Relaxed structures: Fm-3m Au(111) on Pbca ZnSb(100)

17 cells of Au(111) on 2 of ZnSb(100), with [2-31] along [010]; the film is strained by +1.8% and −1.6% in the plane and −0.1% along its normal. The learned potential PET-MAD placed the film on the substrate, for up to three pairs of terminations. DFT then relaxed up to 6 Å on each side of the interface, with the rest of the substrate held and the rest of the film rigid, and the same atoms of each slab alone.

The interface (Au85Sb64Zn64), relaxed in r2SCAN+rVV10:
213
Lattice="7.6915 0 0 0 16.1942 0 0 0 50.4" pbc="T T F"
Sb 7.013 0.849 7.666
Sb 4.516 4.879 7.658
Sb 7.013 8.946 7.666
Sb 4.516 12.976 7.658
Zn 0.891 2.4 8.984
Zn 2.954 6.443 8.978
Zn 0.891 10.497 8.984
Zn 2.954 14.54 8.978
Zn 5.024 1.188 9.324
Zn 6.511 5.238 9.314
Zn 5.024 9.285 9.324
Zn 6.511 13.335 9.314
Sb 3.299 3.208 9.62
Sb 0.543 7.261 9.615
Sb 3.299 11.305 9.62
Sb 0.543 15.358 9.615
Sb 7.036 3.211 11.052
Sb 4.499 7.255 11.053
Sb 7.036 11.309 11.052
Sb 4.499 15.353 11.053
Zn 0.803 1.007 11.714
Zn 3.041 5.053 11.716
Zn 0.803 9.104 11.714
Zn 3.041 13.15 11.716
Zn 4.645 3.007 12.17
Zn 6.894 7.056 12.166
Zn 4.645 11.104 12.17
Zn 6.894 15.153 12.166
Sb 3.206 0.886 12.825
Sb 0.639 4.934 12.825
Sb 3.206 8.983 12.825
Sb 0.639 13.031 12.825
Sb 7.052 0.886 14.16
Sb 4.485 4.934 14.16
Sb 7.052 8.983 14.16
Sb 4.485 13.031 14.16
Zn 0.808 3.025 14.8
Zn 3.038 7.073 14.8
Zn 0.808 11.122 14.8
Zn 3.038 15.17 14.8
Zn 4.654 1.024 15.282
Zn 6.884 5.072 15.282
Zn 4.654 9.121 15.282
Zn 6.884 13.169 15.282
Sb 3.206 3.163 15.922
Sb 0.639 7.211 15.922
Sb 3.206 11.26 15.922
Sb 0.639 15.309 15.922
Sb 7.052 3.163 17.257
Sb 4.485 7.211 17.257
Sb 7.052 11.26 17.257
Sb 4.485 15.309 17.257
Zn 0.808 1.024 17.897
Zn 3.038 5.072 17.897
Zn 0.808 9.121 17.897
Zn 3.038 13.169 17.897
Zn 4.654 3.025 18.379
Zn 6.884 7.073 18.379
Zn 4.654 11.122 18.379
Zn 6.884 15.17 18.379
Sb 3.206 0.886 19.019
Sb 0.639 4.934 19.019
Sb 3.206 8.983 19.019
Sb 0.639 13.031 19.019
Sb 7.052 0.886 20.354
Sb 4.485 4.934 20.354
Sb 7.052 8.983 20.354
Sb 4.485 13.031 20.354
Zn 0.808 3.025 20.994
Zn 3.038 7.073 20.994
Zn 0.808 11.122 20.994
Zn 3.038 15.17 20.994
Zn 4.654 1.024 21.476
Zn 6.884 5.072 21.476
Zn 4.654 9.121 21.476
Zn 6.884 13.169 21.476
Sb 3.206 3.163 22.116
Sb 0.639 7.211 22.116
Sb 3.206 11.26 22.116
Sb 0.639 15.309 22.116
Sb 7.052 3.163 23.451
Sb 4.485 7.211 23.451
Sb 7.052 11.26 23.451
Sb 4.485 15.309 23.451
Zn 0.808 1.024 24.091
Zn 3.038 5.072 24.091
Zn 0.808 9.121 24.091
Zn 3.038 13.169 24.091
Zn 4.654 3.025 24.573
Zn 6.884 7.073 24.573
Zn 4.654 11.122 24.573
Zn 6.884 15.17 24.573
Sb 3.206 0.886 25.213
Sb 0.639 4.934 25.213
Sb 3.206 8.983 25.213
Sb 0.639 13.031 25.213
Sb 4.478 4.932 26.526
Sb 7.097 8.975 26.518
Sb 7.098 0.875 26.57
Sb 4.413 13.025 26.571
Zn 0.935 3.003 27.134
Zn 3.045 7.072 27.182
Zn 0.783 11.141 27.22
Zn 2.99 15.2 27.196
Zn 4.67 1.087 27.601
Zn 6.884 5.07 27.591
Zn 4.678 9.171 27.594
Zn 6.855 13.24 27.603
Sb 0.64 7.173 28.308
Sb 3.279 3.207 28.39
Sb 3.179 11.234 28.395
Sb 0.618 15.326 28.427
Sb 7.183 3.09 29.49
Sb 4.665 7.168 29.503
Sb 6.786 11.218 29.523
Sb 4.476 15.277 29.538
Zn 0.493 9.128 30.159
Zn 3.195 13.156 30.416
Zn 3.469 5.025 30.546
Zn 0.628 1.035 30.786
Zn 6.725 15.204 30.834
Sb 3.344 1.195 31.016
Sb 0.857 5.06 30.971
Sb 2.963 8.848 31.001
Sb 0.616 13.023 31.043
Zn 5.242 3.292 31.135
Zn 6.738 7.231 31.14
Zn 4.6 11.102 31.099
Au 0.435 8.896 32.827
Au 4.87 5.194 32.886
Au 3.856 12.815 32.939
Au 6.859 0.431 32.968
Au 7.252 3.229 33.14
Au 6.501 13.766 33.136
Au 4.213 15.599 33.114
Au 2.282 4.124 33.162
Au 2.718 7.116 33.176
Au 6.148 10.872 33.219
Au 1.801 1.262 33.295
Au 7.59 6.063 33.329
Au 5.467 8.016 33.279
Au 1.154 11.694 33.294
Au 1.562 14.633 33.32
Au 4.578 2.254 33.359
Au 3.419 10.007 33.379
Au 1.703 5.754 35.545
Au 5.376 12.429 35.543
Au 5.821 15.269 35.513
Au 0.798 0 35.623
Au 3.511 0.952 35.622
Au 6.268 1.895 35.571
Au 1.244 2.896 35.585
Au 3.932 3.857 35.568
Au 6.624 4.751 35.61
Au 4.422 6.658 35.553
Au 7.159 7.642 35.599
Au 2.16 8.599 35.565
Au 7.673 10.463 35.584
Au 2.685 11.467 35.635
Au 0.381 13.34 35.599
Au 3.154 14.279 35.58
Au 4.953 9.559 35.662
Au 5.18 0.624 37.94
Au 0.203 1.576 37.94
Au 2.918 2.529 37.94
Au 5.633 3.482 37.94
Au 0.656 4.434 37.94
Au 3.371 5.387 37.94
Au 6.085 6.339 37.94
Au 1.108 7.292 37.94
Au 3.823 8.245 37.94
Au 6.538 9.197 37.94
Au 1.561 10.15 37.94
Au 4.276 11.102 37.94
Au 6.99 12.055 37.94
Au 2.013 13.008 37.94
Au 4.728 13.96 37.94
Au 7.443 14.913 37.94
Au 2.466 15.865 37.94
Au 6.837 0.302 40.307
Au 1.86 1.254 40.307
Au 4.574 2.207 40.307
Au 7.289 3.159 40.307
Au 2.312 4.112 40.307
Au 5.027 5.065 40.307
Au 0.05 6.017 40.307
Au 2.765 6.97 40.307
Au 5.479 7.923 40.307
Au 0.502 8.875 40.307
Au 3.217 9.828 40.307
Au 5.932 10.78 40.307
Au 0.955 11.733 40.307
Au 3.67 12.685 40.307
Au 6.384 13.638 40.307
Au 1.407 14.591 40.307
Au 4.122 15.543 40.307
Au 3.518 0.928 42.732
Au 6.233 1.881 42.732
Au 1.256 2.834 42.732
Au 3.97 3.786 42.732
Au 6.685 4.739 42.732
Au 1.708 5.691 42.732
Au 4.423 6.644 42.732
Au 7.137 7.597 42.732
Au 2.16 8.549 42.732
Au 4.875 9.502 42.732
Au 7.59 10.454 42.732
Au 2.613 11.407 42.732
Au 5.328 12.36 42.732
Au 0.351 13.312 42.732
Au 3.065 14.265 42.732
Au 5.78 15.217 42.732
Au 0.803 16.17 42.732

The strained slab of Fm-3m Au(111) alone (Au85), relaxed in r2SCAN+rVV10:
85
Lattice="7.6915 0 0 0 16.1942 0 0 0 23.04" pbc="T T F"
Au 6.9 0.36 6.805
Au 1.923 1.312 6.806
Au 4.638 2.265 6.805
Au 7.352 3.218 6.805
Au 2.376 4.17 6.805
Au 5.09 5.123 6.804
Au 0.113 6.075 6.804
Au 2.828 7.028 6.804
Au 5.542 7.981 6.805
Au 0.565 8.932 6.805
Au 3.279 9.886 6.805
Au 5.994 10.838 6.805
Au 1.017 11.79 6.805
Au 3.732 12.744 6.805
Au 6.447 13.696 6.806
Au 1.47 14.649 6.806
Au 4.185 15.601 6.805
Au 0.856 0 9.189
Au 3.571 0.953 9.189
Au 6.285 1.906 9.189
Au 1.308 2.858 9.189
Au 4.022 3.811 9.189
Au 6.737 4.764 9.189
Au 1.76 5.716 9.189
Au 4.474 6.668 9.189
Au 7.189 7.621 9.189
Au 2.212 8.573 9.189
Au 4.927 9.526 9.189
Au 7.642 10.478 9.189
Au 2.665 11.431 9.189
Au 5.38 12.384 9.189
Au 0.403 13.336 9.189
Au 3.117 14.289 9.189
Au 5.832 15.242 9.189
Au 5.212 0.593 11.529
Au 0.235 1.545 11.529
Au 2.949 2.498 11.529
Au 5.664 3.45 11.529
Au 0.687 4.403 11.529
Au 3.402 5.356 11.529
Au 6.116 6.308 11.529
Au 1.14 7.261 11.529
Au 3.854 8.213 11.529
Au 6.569 9.166 11.529
Au 1.592 10.119 11.529
Au 4.307 11.071 11.529
Au 7.021 12.024 11.529
Au 2.044 12.977 11.529
Au 4.759 13.929 11.529
Au 7.474 14.882 11.529
Au 2.497 15.834 11.529
Au 6.868 0.271 13.897
Au 1.891 1.223 13.897
Au 4.606 2.176 13.897
Au 7.32 3.128 13.897
Au 2.343 4.081 13.897
Au 5.058 5.034 13.897
Au 0.081 5.986 13.897
Au 2.796 6.939 13.897
Au 5.511 7.891 13.897
Au 0.534 8.844 13.897
Au 3.248 9.797 13.897
Au 5.963 10.749 13.897
Au 0.986 11.702 13.897
Au 3.701 12.654 13.897
Au 6.415 13.607 13.897
Au 1.438 14.56 13.897
Au 4.153 15.512 13.897
Au 3.549 0.897 16.321
Au 6.264 1.85 16.321
Au 1.287 2.803 16.321
Au 4.001 3.755 16.321
Au 6.716 4.708 16.321
Au 1.739 5.66 16.321
Au 4.454 6.613 16.321
Au 7.168 7.566 16.321
Au 2.192 8.518 16.321
Au 4.906 9.471 16.321
Au 7.621 10.423 16.321
Au 2.644 11.376 16.321
Au 5.359 12.329 16.321
Au 0.382 13.281 16.321
Au 3.097 14.234 16.321
Au 5.811 15.186 16.321
Au 0.834 16.139 16.321
